Relaxed structures from a DFT study of Al2O3 (R-3c); corundum-type structure, in tension along [10-1-1]

They can include metastable forms, forms that only their symmetry keeps from distorting, and reference structures, such as a clean host or a free molecule. Many lattices were held, and may come from another functional.

The crystal (Al2O3), relaxed in r2SCAN with its tensile strain held at 1% and its other strains free:
{"group": "C2/c", "cell": {"a": 8.257, "b": 4.744, "c": 5.121, "beta": 121.82}, "sites": [["Al", "8f", 0.1023, 0.2501, 0.555], ["O", "4e", 0, 0.4436, 0.75], ["O", "8f", 0.1533, 0.0968, 0.2503]]}

The crystal (Al2O3), relaxed in r2SCAN with its tensile strain held at 2.5% and its other strains free:
{"group": "C2/c", "cell": {"a": 8.292, "b": 4.726, "c": 5.113, "beta": 120.98}, "sites": [["Al", "8f", 0.1031, 0.2504, 0.0547], ["O", "4e", 0, 0.4435, 0.25], ["O", "8f", 0.1537, 0.0966, 0.7512]]}

The crystal (Al2O3), relaxed in r2SCAN with its tensile strain held at 5% and its other strains free:
{"group": "C2/c", "cell": {"a": 8.361, "b": 4.695, "c": 5.097, "beta": 119.62}, "sites": [["Al", "8f", 0.105, 0.2512, 0.5549], ["O", "4e", 0, 0.4435, 0.75], ["O", "8f", 0.1547, 0.0955, 0.2534]]}

The crystal (Al2O3), relaxed in r2SCAN with its tensile strain held at 7.5% and its other strains free:
{"group": "C2/c", "cell": {"a": 8.448, "b": 4.661, "c": 5.082, "beta": 118.35}, "sites": [["Al", "8f", 0.1076, 0.2527, 0.0564], ["O", "4e", 0, 0.4435, 0.25], ["O", "8f", 0.1564, 0.0934, 0.7572]]}

The crystal (Al2O3), relaxed in r2SCAN with its tensile strain held at 12.5% and its other strains free:
{"group": "C2/c", "cell": {"a": 8.689, "b": 4.584, "c": 5.045, "beta": 116.14}, "sites": [["Al", "8f", 0.1158, 0.2591, 0.5646], ["O", "4e", 0, 0.4462, 0.75], ["O", "8f", 0.1625, 0.0843, 0.2716]]}

The crystal (Al2O3), relaxed in r2SCAN with its tensile strain held at 8.75% and its other strains free:
{"group": "C2/c", "cell": {"a": 8.504, "b": 4.643, "c": 5.07, "beta": 117.76}, "sites": [["Al", "8f", 0.1095, 0.254, 0.5581], ["O", "4e", 0, 0.4441, 0.75], ["O", "8f", 0.1576, 0.0916, 0.2601]]}

The crystal (Al2O3), relaxed in r2SCAN with its tensile strain held at 11.25% and its other strains free:
{"group": "C2/c", "cell": {"a": 8.623, "b": 4.604, "c": 5.051, "beta": 116.64}, "sites": [["Al", "8f", 0.1138, 0.2572, 0.0624], ["O", "4e", 0, 0.4454, 0.25], ["O", "8f", 0.1608, 0.0871, 0.7674]]}

The crystal (Al2O3), relaxed in r2SCAN with its tensile strain held at 10% and its other strains free:
{"group": "C2/c", "cell": {"a": 8.563, "b": 4.623, "c": 5.061, "beta": 117.2}, "sites": [["Al", "8f", 0.1116, 0.2555, 0.56], ["O", "4e", 0, 0.4446, 0.75], ["O", "8f", 0.1591, 0.0895, 0.2635]]}

The crystal (Al2O3), relaxed in PBEsol with its tensile strain held at 1% and its other strains free:
{"group": "C2/c", "cell": {"a": 8.29, "b": 4.763, "c": 5.136, "beta": 121.86}, "sites": [["Al", "8f", 0.1025, 0.2501, 0.5557], ["O", "4e", 0, 0.4441, 0.75], ["O", "8f", 0.1531, 0.0971, 0.2503]]}

The crystal (Al2O3), relaxed in PBEsol with its tensile strain held at 2.5% and its other strains free:
{"group": "C2/c", "cell": {"a": 8.324, "b": 4.745, "c": 5.129, "beta": 121.02}, "sites": [["Al", "8f", 0.1032, 0.2504, 0.5553], ["O", "4e", 0, 0.4439, 0.75], ["O", "8f", 0.1534, 0.097, 0.251]]}

The crystal (Al2O3), relaxed in PBEsol with its tensile strain held at 5% and its other strains free:
{"group": "C2/c", "cell": {"a": 8.394, "b": 4.713, "c": 5.115, "beta": 119.67}, "sites": [["Al", "8f", 0.1049, 0.2511, 0.0553], ["O", "4e", 0, 0.4436, 0.25], ["O", "8f", 0.1544, 0.0961, 0.753]]}

The crystal (Al2O3), relaxed in PBEsol with its tensile strain held at 7.5% and its other strains free:
{"group": "C2/c", "cell": {"a": 8.478, "b": 4.679, "c": 5.098, "beta": 118.39}, "sites": [["Al", "8f", 0.1075, 0.2525, 0.0566], ["O", "4e", 0, 0.4438, 0.25], ["O", "8f", 0.156, 0.0943, 0.7565]]}

The crystal (Al2O3), relaxed in PBEsol with its tensile strain held at 12.5% and its other strains free:
{"group": "C2/c", "cell": {"a": 8.71, "b": 4.602, "c": 5.065, "beta": 116.15}, "sites": [["Al", "8f", 0.115, 0.2582, 0.0639], ["O", "4e", 0, 0.4458, 0.25], ["O", "8f", 0.1617, 0.0864, 0.7696]]}

The crystal (Al2O3), relaxed in PBEsol with its tensile strain held at 8.75% and its other strains free:
{"group": "C2/c", "cell": {"a": 8.531, "b": 4.661, "c": 5.089, "beta": 117.79}, "sites": [["Al", "8f", 0.1091, 0.2536, 0.558], ["O", "4e", 0, 0.4441, 0.75], ["O", "8f", 0.1571, 0.0928, 0.2591]]}

The crystal (Al2O3), relaxed in PBEsol with its tensile strain held at 10% and its other strains free:
{"group": "C2/c", "cell": {"a": 8.588, "b": 4.642, "c": 5.08, "beta": 117.22}, "sites": [["Al", "8f", 0.111, 0.2549, 0.5597], ["O", "4e", 0, 0.4445, 0.75], ["O", "8f", 0.1585, 0.091, 0.2622]]}

The crystal (Al2O3), relaxed in RPBE with its tensile strain held at 1% and its other strains free:
{"group": "C2/c", "cell": {"a": 8.402, "b": 4.826, "c": 5.21, "beta": 121.8}, "sites": [["Al", "8f", 0.1026, 0.2501, 0.056], ["O", "4e", 0, 0.4435, 0.25], ["O", "8f", 0.1534, 0.0967, 0.7506]]}

The crystal (Al2O3), relaxed in RPBE with its tensile strain held at 2.5% and its other strains free:
{"group": "C2/c", "cell": {"a": 8.438, "b": 4.808, "c": 5.198, "beta": 120.95}, "sites": [["Al", "8f", 0.1036, 0.2504, 0.0557], ["O", "4e", 0, 0.4434, 0.25], ["O", "8f", 0.1539, 0.0962, 0.7518]]}

The crystal (Al2O3), relaxed in RPBE with its tensile strain held at 5% and its other strains free:
{"group": "C2/c", "cell": {"a": 8.515, "b": 4.776, "c": 5.179, "beta": 119.6}, "sites": [["Al", "8f", 0.1057, 0.2512, 0.0563], ["O", "4e", 0, 0.4433, 0.25], ["O", "8f", 0.1551, 0.0948, 0.7548]]}

The crystal (Al2O3), relaxed in RPBE with its tensile strain held at 7.5% and its other strains free:
{"group": "C2/c", "cell": {"a": 8.609, "b": 4.739, "c": 5.16, "beta": 118.34}, "sites": [["Al", "8f", 0.1088, 0.253, 0.0585], ["O", "4e", 0, 0.4435, 0.25], ["O", "8f", 0.1571, 0.0921, 0.7597]]}

The crystal (Al2O3), relaxed in RPBE with its tensile strain held at 12.5% and its other strains free:
{"group": "C2/c", "cell": {"a": 8.851, "b": 4.663, "c": 5.124, "beta": 116.12}, "sites": [["Al", "8f", 0.1172, 0.2593, 0.0673], ["O", "4e", 0, 0.4465, 0.25], ["O", "8f", 0.1635, 0.0822, 0.7753]]}

The crystal (Al2O3), relaxed in RPBE with its tensile strain held at 11.25% and its other strains free:
{"group": "C2/c", "cell": {"a": 8.788, "b": 4.682, "c": 5.129, "beta": 116.64}, "sites": [["Al", "8f", 0.1153, 0.2575, 0.065], ["O", "4e", 0, 0.4456, 0.25], ["O", "8f", 0.1618, 0.0851, 0.771]]}

The crystal (Al2O3), relaxed in RPBE with its tensile strain held at 9.4% and its other strains free:
{"group": "C2/c", "cell": {"a": 8.698, "b": 4.711, "c": 5.142, "beta": 117.45}, "sites": [["Al", "8f", 0.1121, 0.2551, 0.0616], ["O", "4e", 0, 0.4444, 0.25], ["O", "8f", 0.1593, 0.0889, 0.7649]]}

The crystal (Al2O3), relaxed in RPBE with its tensile strain held at 10% and its other strains free:
{"group": "C2/c", "cell": {"a": 8.727, "b": 4.702, "c": 5.137, "beta": 117.19}, "sites": [["Al", "8f", 0.1131, 0.2558, 0.0627], ["O", "4e", 0, 0.4448, 0.25], ["O", "8f", 0.1601, 0.0877, 0.7668]]}

The crystal (Al2O3), relaxed in RPBE with its tensile strain held at 8.75% and its other strains free:
{"group": "C2/c", "cell": {"a": 8.666, "b": 4.721, "c": 5.148, "beta": 117.75}, "sites": [["Al", "8f", 0.1109, 0.2543, 0.0604], ["O", "4e", 0, 0.4441, 0.25], ["O", "8f", 0.1585, 0.0902, 0.7629]]}
